Relaxed structures: P63/mmc LaSeF(10-10) on P63/mmc YSF(10-10)

2 cells of LaSeF(10-10) on 1 of YSF(10-10), with [1-210] along [1-210]; the film is strained by +2.0% and −4.2% in the plane and +1.9% along its normal. The learned potential PET-MAD placed the film on the substrate, for up to three pairs of terminations. DFT then relaxed up to 6 Å on each side of the interface, with the rest of the substrate held and the rest of the film rigid, and the same atoms of each slab alone.

The interface (44 F, 20 La, 24 S, 20 Se and 24 Y atoms), relaxed in r2SCAN+rVV10:
132
Lattice="4.0266 0 0 0 16.708 0 0 0 56" pbc="T T F"
F 2.008 4.375 7.272
S 0.001 1.467 7.829
S 0.004 6.968 8.133
Y 4.019 4.144 8.182
Y 2.016 8.198 9.332
Y 2.014 0.692 9.352
F 2.014 12.564 9.381
F 2.017 3.252 9.532
F 0.003 4.552 10.347
S 0.004 15.524 10.258
S 0 9.873 10.357
Y 4.026 12.713 10.515
Y 2.012 4.185 11.637
S 2.015 6.934 11.675
F 2.017 13.079 11.727
S 2.013 1.499 11.903
F 4.025 4.122 12.708
Y 0.002 8.441 12.748
F 0.002 12.199 12.723
Y 0.001 16.642 12.762
F 2.013 4.177 13.944
S 2.013 9.796 13.944
Y 2.013 12.531 13.944
S 2.013 15.266 13.944
S 0 1.442 15.106
Y 0 4.177 15.106
S 0 6.912 15.106
F 0 12.531 15.106
Y 2.013 0 16.268
F 2.013 4.177 16.268
Y 2.013 8.354 16.268
F 2.013 12.531 16.268
F 0 4.177 17.431
S 0 9.796 17.431
Y 0 12.531 17.431
S 0 15.266 17.431
S 2.013 1.442 18.593
Y 2.013 4.177 18.593
S 2.013 6.912 18.593
F 2.013 12.531 18.593
Y 0 0 19.756
F 0 4.177 19.756
Y 0 8.354 19.756
F 0 12.531 19.756
F 2.013 4.177 20.918
S 2.013 9.796 20.918
Y 2.013 12.531 20.918
S 2.013 15.266 20.918
S 0 1.442 22.08
Y 0 4.177 22.08
S 0 6.912 22.08
F 0 12.531 22.08
Y 2.014 0.046 23.268
F 2.011 3.804 23.283
Y 2.013 8.343 23.27
F 2.013 12.342 23.276
F 0 4.637 24.289
S 4.026 9.792 24.348
Y 4.025 12.557 24.367
S 0 15.298 24.379
Y 2.007 4.226 25.488
F 2.018 12.996 25.555
S 2.012 1.473 25.658
S 2.013 6.96 25.703
F 0.005 12.032 26.513
F 0 4.083 26.613
Y 4.026 8.52 26.774
Y 4.025 16.661 26.767
Y 2.026 12.554 27.739
S 2.012 9.879 27.91
S 2.012 15.249 27.859
F 0.012 12.696 28.795
F 4.024 0.671 28.865
F 4.024 7.738 28.861
La 2.006 0.106 30.363
La 2.006 8.293 30.363
Se 4.016 10.432 31.415
Se 4.016 14.706 31.437
Se 4.016 2.167 31.54
Se 4.016 6.244 31.544
La 2.002 12.562 32.628
La 2.002 4.203 32.717
F 2.003 0.046 32.766
F 2.003 8.38 32.764
F 4.015 12.56 33.873
La 4.016 0.034 34.014
F 4.015 4.206 33.98
La 4.016 8.385 34.014
Se 2.002 2.122 35.219
Se 2.002 6.297 35.215
Se 2.001 10.498 35.182
Se 2.001 14.625 35.181
La 4.015 4.21 36.393
La 4.015 12.564 36.393
F 4.015 0.031 36.456
F 4.015 8.385 36.456
La 2.001 0.032 37.727
F 2.002 4.209 37.663
La 2.001 8.386 37.727
F 2.002 12.563 37.663
Se 4.016 2.121 38.919
Se 4.015 6.298 38.914
Se 4.016 10.475 38.919
Se 4.015 14.652 38.914
La 2.002 4.21 40.105
La 2.002 12.564 40.105
F 2.002 0.031 40.169
F 2.002 8.385 40.169
La 4.015 0.032 41.439
F 4.015 4.209 41.375
La 4.015 8.386 41.439
F 4.015 12.563 41.375
Se 2 2.113 42.624
Se 1.998 6.3 42.62
Se 2 10.467 42.624
Se 1.998 14.654 42.62
La 4.017 4.209 43.813
La 4.017 12.563 43.813
F 4.013 0.032 43.877
F 4.013 8.386 43.877
F 2.004 4.207 45.076
F 2.004 12.561 45.076
La 1.996 0.029 45.175
La 1.996 8.383 45.175
Se 4.015 2.092 46.33
Se 4.014 6.321 46.327
Se 4.015 10.446 46.33
Se 4.014 14.675 46.327
La 2.001 4.207 47.465
La 2.001 12.561 47.465
F 4.016 4.207 48.745
F 4.016 12.561 48.745

The strained slab of P63/mmc LaSeF(10-10) alone (20 F, 20 La and 20 Se atoms), relaxed in r2SCAN+rVV10:
60
Lattice="4.0266 0 0 0 16.708 0 0 0 33.6" pbc="T T F"
F 4.014 0.032 6.978
F 4.014 8.386 6.978
La 2 0.032 8.253
La 2.001 8.385 8.253
Se 4.014 2.155 9.363
Se 4.014 6.263 9.363
Se 4.014 10.509 9.363
Se 4.014 14.617 9.363
F 2 0.032 10.632
La 2.001 4.209 10.568
F 2 8.386 10.632
La 2.001 12.563 10.568
F 4.014 4.209 11.836
F 4.014 12.562 11.836
La 4.013 0.032 11.898
La 4.013 8.386 11.898
Se 2 2.125 13.081
Se 2 6.292 13.08
Se 2 10.479 13.081
Se 2 14.646 13.08
F 4.013 0.031 14.34
La 4.013 4.21 14.277
F 4.013 8.385 14.34
La 4.013 12.564 14.277
F 2 4.209 15.547
F 2 12.563 15.547
La 2 0.032 15.61
La 2 8.386 15.61
Se 4.015 2.121 16.802
Se 4.013 6.298 16.798
Se 4.015 10.475 16.802
Se 4.013 14.652 16.798
La 2 4.21 17.989
La 2 12.564 17.989
F 2 0.031 18.052
F 2 8.385 18.052
La 4.013 0.032 19.323
F 4.014 4.209 19.259
La 4.013 8.386 19.323
F 4.014 12.563 19.259
Se 1.998 2.113 20.508
Se 1.997 6.3 20.504
Se 1.998 10.467 20.508
Se 1.997 14.654 20.504
La 4.015 4.209 21.697
La 4.015 12.563 21.697
F 4.012 0.032 21.761
F 4.012 8.386 21.761
F 2.002 4.207 22.96
F 2.002 12.561 22.96
La 1.995 0.029 23.058
La 1.995 8.383 23.058
Se 4.013 2.092 24.214
Se 4.013 6.321 24.211
Se 4.013 10.446 24.214
Se 4.013 14.675 24.211
La 2 4.207 25.349
La 2 12.561 25.349
F 4.014 4.207 26.628
F 4.014 12.561 26.628
